Relaxed point defects in W3Mg2O8 (P63mc)

Each is one defect in a periodic cell, named by the atoms that it adds and removes. Nearby atoms may have rearranged, and its site needn't be the most stable one. Unless it was free, the lattice is the bulk crystal's, which may come from another functional.

W in place of one O atom (Mg12O47W19, charge -1, atomic moments summing to 0.9 μB), loosely relaxed in r2SCAN:
78
Lattice="0 0 9.9552 8.6553 4.9971 0 0 9.9943 0" pbc="T T T"
Mg 2.824 1.63 0.149
Mg 0.002 6.74 0.15
Mg 5.826 6.633 0.158
O 2.841 3.303 1.285
O 4.373 5.796 1.283
O 1.445 5.875 1.288
O 5.825 8.309 1.281
O 4.293 10.803 1.287
O 7.218 10.882 1.286
O 0.003 3.398 1.431
O 2.956 8.287 1.428
O 5.714 13.289 1.433
O 1.466 0.85 1.484
O 7.196 5.843 1.47
O 0 8.304 1.488
W 4.119 4.241 2.464
W 1.62 4.296 2.469
W 2.923 6.433 2.464
W 4.545 9.242 2.464
W 7.044 9.303 2.464
W 5.747 11.439 2.469
W -0.001 1.484 2.626
W 7.368 4.259 2.625
W 1.303 9.247 2.624
O 0.002 4.931 3.629
O 4.289 7.517 3.621
O 4.383 12.521 3.628
O 1.35 2.672 3.692
O 5.666 4.83 3.676
O 1.651 7.476 3.68
O 7.305 7.668 3.676
O 3.01 9.824 3.676
O 7.018 12.487 3.694
O 2.889 4.992 3.911
O 5.777 9.991 3.91
Mg 5.815 6.636 4.434
Mg 0.004 6.692 4.424
Mg 2.855 11.637 4.425
W 0.046 9.964 4.786
Mg 5.664 3.28 5.088
Mg 3.017 8.252 5.073
Mg 8.647 8.439 5.089
O 1.491 9.137 6.023
O 7.156 4.215 6.082
O 8.581 6.675 6.086
O 4.315 4.145 6.316
O 1.416 4.177 6.31
O 2.904 6.668 6.311
O 4.333 9.142 6.312
O 7.225 9.181 6.317
O 5.748 11.674 6.31
O 2.885 1.666 6.409
O 0 6.668 6.407
O 5.759 6.669 6.421
W 0.012 8.563 7.412
W 1.255 10.702 7.419
W 2.859 3.538 7.494
W 1.625 5.737 7.491
W 4.144 5.715 7.499
W 7.381 5.724 7.456
W 5.779 8.546 7.497
W 4.502 10.715 7.491
W 7.025 10.747 7.493
O 1.522 2.426 8.623
O 4.201 2.431 8.636
O 5.776 5.117 8.648
O 4.445 7.43 8.639
O 7.115 7.43 8.641
O 1.33 7.453 8.628
O 2.871 10.114 8.633
O 8.65 10.14 8.636
O 7.319 12.463 8.626
O 2.874 4.995 8.937
O 0.012 9.988 8.886
O 5.771 10.005 8.936
Mg -0.001 3.347 9.435
Mg 5.758 3.324 9.437
Mg 2.891 8.325 9.432

W in place of one Mg atom (Mg11O48W19, charge +2, atomic moments summing to 1.9 μB), loosely relaxed in r2SCAN:
78
Lattice="0 0 9.9552 8.6553 4.9971 0 0 9.9943 0" pbc="T T T"
Mg 2.885 1.667 0.122
Mg 0.002 6.664 0.122
Mg 5.77 6.664 0.121
O 1.456 0.847 1.316
O 2.878 3.312 1.316
O 1.423 5.834 1.316
O 4.339 5.838 1.3
O 7.197 5.842 1.31
O 0 8.314 1.298
O 5.772 8.311 1.311
O 4.313 10.836 1.298
O 7.232 10.833 1.315
O 5.769 3.331 1.434
O 2.884 8.329 1.433
O 8.653 8.329 1.464
W 1.654 4.286 2.469
W 4.151 4.277 2.483
W 8.651 6.416 2.465
W 2.895 6.458 2.483
W 1.257 9.255 2.482
W 4.499 9.276 2.483
W 6.996 9.284 2.465
W 5.758 11.451 2.483
W 7.398 14.253 2.483
O 4.438 2.565 3.635
O 5.771 4.868 3.632
O 1.554 7.559 3.635
O 4.216 7.563 3.634
O 2.882 9.866 3.635
O 7.099 12.556 3.634
O 1.314 2.567 3.717
O 7.328 7.564 3.706
O 8.651 9.851 3.716
O 2.894 5.004 3.924
O 5.758 9.999 3.923
O 8.654 14.98 3.922
Mg 5.72 6.635 4.453
Mg 2.933 11.633 4.452
Mg 8.654 11.716 4.453
Mg 5.77 3.333 5.095
Mg 2.885 8.329 5.095
W 8.649 8.327 5.128
O 0.008 1.707 6.272
O 1.406 4.145 6.283
O 4.337 4.157 6.285
O 7.201 4.165 6.287
O 2.882 6.676 6.286
O 1.457 9.161 6.286
O 4.321 9.153 6.287
O 7.251 9.15 6.272
O 5.777 11.675 6.287
O 2.884 1.668 6.417
O 0 6.662 6.418
O 5.775 6.667 6.418
W 2.906 3.535 7.483
W 1.629 5.748 7.484
W 4.14 5.722 7.46
W 7.379 5.714 7.481
W 0.003 8.545 7.46
W 5.752 8.532 7.481
W 1.28 10.709 7.484
W 4.515 10.723 7.46
W 7.028 10.748 7.485
O 1.541 2.442 8.598
O 4.215 2.445 8.622
O 0 5.111 8.598
O 5.783 5.126 8.621
O 1.339 7.427 8.622
O 4.446 7.444 8.621
O 7.122 7.444 8.588
O 2.877 10.12 8.621
O 7.318 12.424 8.623
O 0.001 0 8.908
O 2.89 5 8.909
O 5.77 9.997 8.908
Mg 0.003 3.334 9.44
Mg 5.77 3.334 9.428
Mg 2.886 8.328 9.427

W in place of one Mg atom (Mg11O48W19, charge +3, atomic moments summing to 1 μB), loosely relaxed in r2SCAN:
78
Lattice="0 0 9.9552 8.6553 4.9971 0 0 9.9943 0" pbc="T T T"
Mg 2.885 1.669 0.129
Mg 0.002 6.663 0.127
Mg 5.771 6.663 0.129
O 1.454 0.863 1.328
O 2.868 3.311 1.326
O 1.418 5.83 1.319
O 4.335 5.835 1.294
O 7.2 5.852 1.32
O 0.001 8.321 1.294
O 5.781 8.308 1.32
O 4.318 10.836 1.294
O 7.239 10.829 1.322
O 5.769 3.332 1.433
O 2.883 8.333 1.433
O 8.653 8.328 1.485
W 1.658 4.297 2.476
W 4.154 4.278 2.482
W 8.648 6.409 2.477
W 2.896 6.461 2.481
W 1.255 9.258 2.483
W 4.499 9.279 2.482
W 6.993 9.287 2.473
W 5.757 11.454 2.481
W 7.397 14.251 2.483
O 4.437 2.566 3.631
O 5.771 4.866 3.63
O 1.556 7.563 3.63
O 4.214 7.566 3.629
O 2.882 9.869 3.632
O 7.098 12.557 3.63
O 1.288 2.589 3.792
O 7.339 7.577 3.758
O 8.649 9.841 3.764
O 2.903 5.012 3.925
O 5.753 10.005 3.926
O 8.651 14.971 3.929
Mg 5.701 6.624 4.447
Mg 0.001 6.738 4.449
Mg 2.942 11.629 4.453
Mg 2.885 8.333 5.084
W 8.638 8.335 5.15
Mg 5.77 13.323 5.085
O 0.028 1.718 6.248
O 1.42 4.127 6.237
O 7.276 9.133 6.238
O 4.34 4.153 6.291
O 7.197 4.16 6.285
O 2.883 6.68 6.286
O 4.322 9.148 6.287
O 1.456 9.159 6.289
O 5.778 11.67 6.287
O 5.776 6.669 6.415
O 2.89 11.655 6.418
O 8.651 11.656 6.415
W 2.908 3.524 7.476
W 4.141 5.725 7.452
W 7.371 5.708 7.477
W 1.624 5.753 7.47
W 5.742 8.524 7.485
W 1.284 10.708 7.482
W 4.515 10.719 7.456
W 7.029 10.752 7.486
W 8.654 13.542 7.454
O 1.537 2.447 8.58
O 4.211 2.446 8.615
O 0.003 5.095 8.565
O 5.791 5.129 8.617
O 1.34 7.416 8.613
O 7.133 7.449 8.559
O 4.45 7.451 8.621
O 2.871 10.123 8.617
O 7.312 12.41 8.619
O 0 0.006 8.901
O 2.875 4.992 8.893
O 5.776 9.991 8.905
Mg 5.768 3.333 9.431
Mg 2.882 8.33 9.431
Mg 0.006 3.331 9.453

W in place of one Mg atom (Mg11O48W19, charge +1, atomic moments summing to 2.9 μB), loosely relaxed in r2SCAN:
78
Lattice="0 0 9.9552 8.6553 4.9971 0 0 9.9943 0" pbc="T T T"
Mg 2.885 1.666 0.114
Mg 0.001 6.665 0.115
Mg 5.771 6.664 0.114
O 2.889 3.317 1.306
O 1.432 5.841 1.306
O 4.344 5.84 1.304
O 7.199 5.835 1.307
O 0.001 8.312 1.304
O 5.767 8.315 1.308
O 1.458 10.833 1.308
O 4.313 10.838 1.304
O 7.226 10.838 1.309
O 0 3.332 1.45
O 5.771 3.332 1.432
O 2.886 8.33 1.432
W 1.652 4.286 2.462
W 4.154 4.276 2.483
W 8.654 6.422 2.463
W 2.894 6.458 2.483
W 1.26 9.257 2.483
W 4.502 9.274 2.484
W 7.004 9.282 2.463
W 5.761 11.454 2.484
W 7.397 14.255 2.484
O 4.438 2.565 3.636
O 5.773 4.87 3.636
O 1.554 7.559 3.636
O 4.218 7.563 3.637
O 2.883 9.867 3.637
O 7.101 12.556 3.637
O 1.345 2.557 3.661
O 0.002 4.884 3.661
O 7.31 7.553 3.662
O 2.891 5.002 3.92
O 0.001 9.988 3.921
O 5.764 9.999 3.922
Mg 5.728 6.639 4.458
Mg 0 6.711 4.457
Mg 2.926 11.638 4.457
W -0.001 3.332 5.104
Mg 5.77 3.332 5.106
Mg 2.884 8.329 5.107
O 1.407 4.145 6.306
O 4.335 4.16 6.281
O 7.203 4.16 6.283
O 2.885 6.673 6.281
O 8.654 6.705 6.306
O 7.248 9.141 6.306
O 1.451 9.157 6.282
O 4.318 9.156 6.284
O 5.769 11.672 6.283
O 2.882 1.669 6.417
O 0 6.66 6.418
O 5.772 6.666 6.418
W 2.899 3.538 7.484
W 1.627 5.741 7.484
W 4.139 5.722 7.465
W 7.384 5.717 7.484
W 0 8.546 7.464
W 5.757 8.535 7.484
W 1.271 10.713 7.484
W 4.515 10.72 7.464
W 7.027 10.737 7.484
O 1.55 2.437 8.63
O 4.218 2.441 8.625
O 0 5.123 8.631
O 5.773 5.122 8.625
O 1.337 7.432 8.625
O 4.437 7.437 8.625
O 7.104 7.434 8.63
O 2.881 10.119 8.625
O 7.318 12.428 8.625
O 2.89 5.001 8.914
O 0 9.989 8.914
O 5.765 9.998 8.915
Mg 0 3.332 9.428
Mg 5.77 3.333 9.42
Mg 2.885 8.33 9.42
